Relaxed surfaces of NbTiGa2Ru4 (P4/mmm)

Miller indices refer to the conventional cell with roughly a = 4.3 Å, c = 6.1 Å. A slab's termination, or an adsorbate's site, needn't be the most stable one. Unless it was free, the lattice is the bulk crystal's, which may come from another functional.

A (100) slab (6 Ga, 3 Nb, 12 Ru and 3 Ti atoms), relaxed in PBEsol with the first 8 atoms held:
24
Lattice="4.2973 0 0 0 6.0824 0 0 0 25.5233" pbc="T T F"
Nb 0 0 11.687
Ru 2.149 1.537 11.687
Ga 0 3.041 11.687
Ru 2.149 4.545 11.687
Ga 2.149 0 13.836
Ru 0 1.537 13.836
Ti 2.149 3.041 13.836
Ru 0 4.545 13.836
Ga 0 3.041 7.219
Nb 0 0 7.435
Ru 2.149 1.61 7.501
Ru 2.149 4.472 7.501
Ga 2.149 0 9.547
Ru 0 1.525 9.507
Ru 0 4.557 9.507
Ti 2.149 3.041 9.571
Nb 0 0 15.994
Ru 2.149 1.542 15.994
Ga 0 3.041 15.982
Ru 2.149 4.541 15.994
Ru 0 1.47 18.048
Ti 2.149 3.041 18.007
Ru 0 4.612 18.048
Ga 2.149 0 18.266

A (112) slab (10 Ga, 5 Nb, 20 Ru and 5 Ti atoms), relaxed in PBEsol:
40
Lattice="6.0773 0 0 0 8.5982 0 0 0 23.4016" pbc="T T F"
Ga 3.039 4.273 7.224
Ga 3.039 0.041 7.28
Ru 1.55 2.165 7.488
Ru 4.528 2.165 7.488
Nb 0 4.358 7.458
Ru 1.631 6.448 7.528
Ru 4.447 6.448 7.528
Ti 0 8.561 7.519
Nb 3.039 2.163 9.529
Ru 1.509 4.321 9.544
Ru 4.568 4.321 9.544
Ru 1.515 8.591 9.535
Ru 4.562 8.591 9.535
Ga 0 2.156 9.559
Ga 0 6.458 9.56
Ti 3.039 6.45 9.585
Nb 0 0.007 11.701
Ga 3.039 0.007 11.701
Ru 1.518 2.17 11.702
Ru 4.559 2.17 11.702
Ti 0 4.306 11.701
Ga 3.039 4.306 11.701
Ru 1.518 6.443 11.7
Ru 4.559 6.443 11.7
Ga 0 2.155 13.841
Ti 3.039 2.162 13.817
Ga 0 6.457 13.842
Ru 1.515 0.022 13.867
Ru 4.562 0.022 13.867
Ru 1.509 4.292 13.858
Ru 4.568 4.292 13.858
Nb 3.039 6.45 13.873
Ti 0 0.052 15.882
Ru 1.631 2.165 15.874
Ru 4.447 2.165 15.874
Nb 0 4.254 15.943
Ru 1.55 6.448 15.913
Ru 4.528 6.448 15.913
Ga 3.039 8.572 16.122
Ga 3.039 4.339 16.178

A (111) slab (16 Ga, 8 Nb, 32 Ru and 8 Ti atoms), relaxed in PBEsol:
64
Lattice="6.0773 0 0 0 13.5984 0 0 0 25.6532" pbc="T T F"
Ga 0 2.652 7.477
Ti 3.039 2.487 7.6
Ru 1.448 0.709 8.211
Ru 4.629 0.709 8.211
Ru 1.673 7.57 8.354
Ru 4.405 7.57 8.354
Ga 3.039 5.415 8.636
Ga 0 12.15 8.604
Nb 0 5.659 8.711
Nb 3.039 12.222 8.791
Ru 1.517 3.461 9.357
Ru 4.561 3.461 9.357
Ru 1.484 10.149 9.38
Ru 4.593 10.149 9.38
Ga 3.039 1.398 10.142
Ti 0 1.37 10.16
Ga 0 8.175 10.195
Ti 3.039 8.184 10.272
Ru 1.507 6.119 10.783
Ru 4.57 6.119 10.783
Ru 1.537 12.908 10.761
Ru 4.54 12.908 10.761
Nb 3.039 4.101 11.45
Ga 3.039 10.839 11.409
Nb 0 10.882 11.382
Ga 0 4.069 11.456
Ru 1.522 2.038 12.154
Ru 4.555 2.038 12.154
Ru 1.511 8.84 12.211
Ru 4.566 8.84 12.211
Ga 0 0.009 12.803
Ti 3.039 0.011 12.812
Ti 0 6.797 12.841
Ga 3.039 6.799 12.85
Ru 1.528 11.567 13.442
Ru 4.55 11.567 13.442
Ru 1.516 4.77 13.499
Ru 4.561 4.77 13.499
Nb 0 2.707 14.203
Ga 3.039 2.739 14.197
Ga 0 9.567 14.244
Nb 3.039 9.525 14.272
Ru 1.531 0.69 14.87
Ru 4.546 0.69 14.87
Ru 1.501 7.498 14.892
Ru 4.576 7.498 14.892
Ti 0 12.223 15.381
Ga 0 5.41 15.511
Ti 3.039 5.439 15.493
Ga 3.039 12.231 15.458
Ru 1.522 3.347 16.296
Ru 4.555 3.347 16.296
Ru 1.554 10.258 16.273
Ru 4.523 10.258 16.273
Nb 3.039 1.15 16.942
Nb 0 8.185 16.862
Ga 0 1.393 17.017
Ga 3.039 8.257 17.049
Ru 1.366 12.837 17.3
Ru 4.711 12.837 17.3
Ru 1.59 6.099 17.442
Ru 4.487 6.099 17.442
Ti 0 4.321 18.053
Ga 3.039 4.156 18.176

A (001) slab (6 Ga, 3 Nb, 12 Ru and 3 Ti atoms), relaxed in PBEsol with the first 12 atoms held:
24
Lattice="4.2973 0 0 0 4.2973 0 0 0 31.5232" pbc="T T F"
Ru 2.149 0 11.968
Ru 0 2.149 11.968
Ga 0 0 13.472
Ti 2.149 2.149 13.472
Ru 2.149 0 14.976
Ru 0 2.149 14.976
Nb 0 0 16.514
Ga 2.149 2.149 16.514
Ru 2.149 0 18.051
Ru 0 2.149 18.051
Ga 0 0 19.555
Ti 2.149 2.149 19.555
Ga 0 0 7.412
Ti 2.149 2.149 7.52
Ru 2.149 0 8.841
Ru 0 2.149 8.841
Nb 0 0 10.482
Ga 2.149 2.149 10.467
Ru 2.149 0 21.045
Ru 0 2.149 21.045
Nb 0 0 22.64
Ga 2.149 2.149 22.562
Ru 2.149 0 23.963
Ru 0 2.149 23.963

A (113) slab (28 Ga, 14 Nb, 56 Ru and 14 Ti atoms), relaxed in PBEsol:
112
Lattice="6.0773 0 0 0 21.9177 0 0 0 26.5857" pbc="T T F"
Ga 3.039 21.216 7.439
Ti 0 21.295 7.569
Ru 1.542 1.295 7.922
Ru 4.535 1.295 7.922
Ga 3.039 3.418 8.052
Ru 1.553 12.287 8.056
Ru 4.525 12.287 8.056
Ga 0 14.321 8.07
Nb 0 3.471 8.3
Nb 3.039 14.351 8.312
Ru 1.621 5.458 8.788
Ru 4.456 5.458 8.788
Ru 1.413 16.376 8.781
Ru 4.664 16.376 8.781
Ga 3.039 7.634 8.953
Ga 0 18.537 8.951
Ti 3.039 18.416 9.083
Ti 0 7.589 9.168
Ru 1.518 20.606 9.412
Ru 4.56 20.606 9.412
Ru 1.565 9.688 9.468
Ru 4.512 9.688 9.468
Nb 0 11.787 9.931
Ga 0 0.85 9.966
Nb 3.039 0.875 9.954
Ga 3.039 11.794 10.03
Ru 1.513 2.995 10.338
Ru 4.564 2.995 10.338
Ru 1.522 13.93 10.378
Ru 4.555 13.93 10.378
Ga 0 5.082 10.792
Ti 3.039 5.064 10.818
Ti 0 15.997 10.824
Ga 3.039 16.031 10.785
Ru 1.528 18.14 11.133
Ru 4.549 18.14 11.133
Ru 1.513 7.179 11.152
Ru 4.565 7.179 11.152
Nb 3.039 9.279 11.549
Ga 0 9.298 11.565
Nb 0 20.226 11.58
Ga 3.039 20.247 11.584
Ru 1.526 0.442 12.035
Ru 4.551 0.442 12.035
Ru 1.506 11.397 12.081
Ru 4.572 11.397 12.081
Ti 0 2.55 12.425
Ti 3.039 13.504 12.438
Ga 3.039 2.553 12.452
Ga 0 13.502 12.48
Ru 1.517 4.639 12.893
Ru 4.56 4.639 12.893
Ru 1.524 15.594 12.891
Ru 4.554 15.594 12.891
Nb 0 6.752 13.293
Ga 3.039 6.752 13.293
Ga 0 17.711 13.293
Nb 3.039 17.711 13.293
Ru 1.517 8.865 13.693
Ru 4.56 8.865 13.693
Ru 1.524 19.827 13.694
Ru 4.554 19.827 13.694
Ga 0 0.002 14.106
Ti 3.039 0 14.147
Ga 3.039 10.951 14.134
Ti 0 10.953 14.16
Ru 1.506 2.107 14.505
Ru 4.572 2.107 14.505
Ru 1.526 13.062 14.551
Ru 4.551 13.062 14.551
Ga 0 4.206 15.021
Nb 3.039 4.224 15.036
Nb 0 15.195 15.005
Ga 3.039 15.174 15.002
Ru 1.513 6.325 15.434
Ru 4.565 6.325 15.434
Ru 1.528 17.281 15.453
Ru 4.549 17.281 15.453
Ga 0 8.422 15.793
Ti 3.039 8.439 15.768
Ti 0 19.425 15.762
Ga 3.039 19.39 15.8
Ru 1.513 10.508 16.248
Ru 4.564 10.508 16.248
Ru 1.522 21.491 16.208
Ru 4.555 21.491 16.208
Ga 3.039 1.71 16.556
Nb 3.039 12.629 16.632
Ga 0 12.654 16.62
Nb 0 1.716 16.655
Ru 1.565 3.816 17.118
Ru 4.512 3.816 17.118
Ru 1.518 14.816 17.173
Ru 4.56 14.816 17.173
Ti 0 5.915 17.417
Ti 3.039 17.006 17.502
Ga 3.039 5.87 17.633
Ga 0 16.884 17.634
Ru 1.621 8.045 17.798
Ru 4.456 8.045 17.798
Ru 1.413 19.046 17.805
Ru 4.664 19.046 17.805
Nb 0 10.033 18.286
Nb 3.039 21.071 18.273
Ru 1.553 1.217 18.53
Ru 4.525 1.217 18.53
Ga 3.039 10.086 18.534
Ga 0 21.1 18.515
Ru 1.542 12.208 18.664
Ru 4.535 12.208 18.664
Ti 0 14.126 19.016
Ga 3.039 14.205 19.147

A (210) slab (12 Ga, 6 Nb, 24 Ru and 6 Ti atoms), relaxed in PBEsol with the first 16 atoms held:
48
Lattice="6.0824 0 0 0 9.6091 0 0 0 25.35" pbc="T T F"
Nb 0 1.922 11.234
Ga 3.041 1.922 11.234
Ru 1.537 6.726 11.234
Ru 4.545 6.726 11.234
Ru 1.537 0 12.195
Ru 4.545 0 12.195
Ga 0 4.805 12.195
Ti 3.041 4.805 12.195
Ru 1.537 2.883 13.155
Ru 4.545 2.883 13.155
Nb 0 7.687 13.155
Ga 3.041 7.687 13.155
Ga 0 0.961 14.116
Ti 3.041 0.961 14.116
Ru 1.537 5.765 14.116
Ru 4.545 5.765 14.116
Ga 3.041 9.587 7.448
Nb 0 9.391 7.549
Ru 1.53 4.842 7.604
Ru 4.553 4.842 7.604
Ga 0 2.869 8.236
Ti 3.041 2.999 8.37
Ru 1.607 7.711 8.367
Ru 4.475 7.711 8.367
Ru 1.511 0.972 9.237
Ru 4.572 0.972 9.237
Nb 0 5.768 9.29
Ga 3.041 5.753 9.397
Ru 1.53 3.808 10.261
Ru 4.553 3.808 10.261
Ga 0 8.635 10.291
Ti 3.041 8.671 10.303
Nb 0 3.829 15.091
Ga 3.041 3.836 15.084
Ru 1.529 8.688 15.101
Ru 4.553 8.688 15.101
Ti 3.041 6.707 15.943
Ga 0 6.721 15.985
Ru 1.535 1.886 16.106
Ru 4.548 1.886 16.106
Ru 1.488 4.82 16.992
Ru 4.595 4.82 16.992
Ga 3.041 0.048 17.125
Nb 0 9.442 17.076
Ti 3.041 3.06 17.746
Ru 1.637 7.612 17.721
Ru 4.446 7.612 17.721
Ga 0 2.96 17.878

A (102) slab (10 Ga, 5 Nb, 20 Ru and 5 Ti atoms), relaxed in PBEsol with the first 16 atoms held:
40
Lattice="4.2973 0 0 0 10.5292 0 0 0 25.978" pbc="T T F"
Ru 2.149 0.894 11.141
Ti 2.149 3.517 11.127
Ru 2.149 6.139 11.114
Ga 2.149 8.781 11.127
Ga 0 1.763 12.368
Ru 0 4.385 12.355
Nb 0 7.027 12.368
Ru 0 9.669 12.382
Ti 2.149 0.009 13.61
Ru 2.149 2.632 13.596
Ga 2.149 5.273 13.61
Ru 2.149 7.915 13.623
Ru 0 0.878 14.837
Nb 0 3.52 14.851
Ru 0 6.161 14.864
Ga 0 8.784 14.851
Ga 0 8.707 7.404
Ru 0 0.772 7.57
Nb 0 3.455 7.566
Ru 0 6.103 7.583
Ga 2.149 1.749 8.533
Ru 2.149 4.386 8.621
Ru 2.149 9.651 8.6
Ti 2.149 7.072 8.656
Ru 0 2.654 9.875
Ga 0 5.272 9.941
Ru 0 7.879 9.886
Nb 0 10.497 9.903
Ga 2.149 1.762 16.032
Ru 2.149 9.674 16.049
Ru 2.149 4.405 16.109
Ti 2.149 7.07 16.063
Ru 0 2.682 17.359
Ga 0 5.276 17.439
Ru 0 7.859 17.356
Nb 0 10.491 17.366
Ru 2.149 6.316 18.335
Ru 2.149 0.897 18.388
Ti 2.149 3.607 18.361
Ga 2.149 8.854 18.551

A (312) slab (18 Ga, 9 Nb, 36 Ru and 9 Ti atoms), relaxed in PBEsol:
72
Lattice="8.5982 0 0 0.0072 10.5292 0 0 0 24.7191" pbc="T T F"
Ga 2.161 5.172 7.397
Ga 6.435 5.216 7.413
Ru 2.182 2.59 7.574
Ru 6.406 2.639 7.585
Ru 2.154 7.737 7.619
Ru 6.45 7.779 7.558
Nb 2.143 10.406 7.553
Ti 6.461 10.497 7.612
Ga 4.32 8.775 8.526
Ga 8.583 8.769 8.508
Ru 0.009 0.852 8.626
Ru 4.286 0.86 8.6
Nb 8.593 3.552 8.566
Ru 0.036 6.17 8.593
Ru 4.265 6.171 8.613
Ti 4.3 3.574 8.663
Ga 2.149 1.764 9.931
Ga 6.446 1.758 9.926
Ru 2.154 4.392 9.892
Ru 6.443 4.371 9.912
Ti 2.15 6.986 9.919
Nb 6.448 6.984 9.87
Ru 2.136 9.642 9.86
Ru 6.47 9.667 9.859
Ru 4.308 2.649 11.103
Ru 8.587 2.643 11.084
Ga 4.298 5.278 11.119
Ga 8.598 5.283 11.108
Ru 0.008 7.926 11.111
Ru 4.294 7.902 11.125
Nb 4.307 10.516 11.117
Ti 8.599 10.519 11.116
Ru 2.135 0.859 12.343
Ru 6.456 0.878 12.335
Nb 2.148 3.506 12.36
Ti 6.447 3.506 12.36
Ru 6.437 6.135 12.384
Ru 2.16 6.153 12.376
Ga 2.151 8.771 12.36
Ga 6.45 8.771 12.36
Ga 4.296 1.729 13.611
Ga 8.595 1.734 13.6
Ru 4.307 4.369 13.635
Ru 8.586 4.364 13.616
Ti 4.302 7.023 13.603
Nb 8.594 7.026 13.602
Ru 0.009 9.64 13.594
Ru 4.295 9.615 13.608
Ti 2.145 0.027 14.8
Nb 6.446 0.029 14.85
Ru 2.141 2.621 14.827
Ru 6.451 2.642 14.807
Ga 2.147 5.249 14.788
Ga 6.448 5.254 14.793
Ru 2.167 7.9 14.859
Ru 6.431 7.874 14.86
Ru 0.03 0.842 16.106
Ru 4.259 0.842 16.126
Ti 8.593 3.439 16.056
Ru 0.01 6.152 16.119
Ru 4.286 6.16 16.093
Nb 4.301 3.461 16.153
Ga 4.318 8.773 16.211
Ga 8.581 8.767 16.193
Ru 2.114 4.422 17.145
Ru 6.488 4.373 17.134
Ti 6.44 7.044 17.107
Ru 2.149 9.805 17.1
Nb 2.16 7.136 17.167
Ru 6.451 9.763 17.161
Ga 2.135 1.84 17.322
Ga 6.459 1.796 17.306
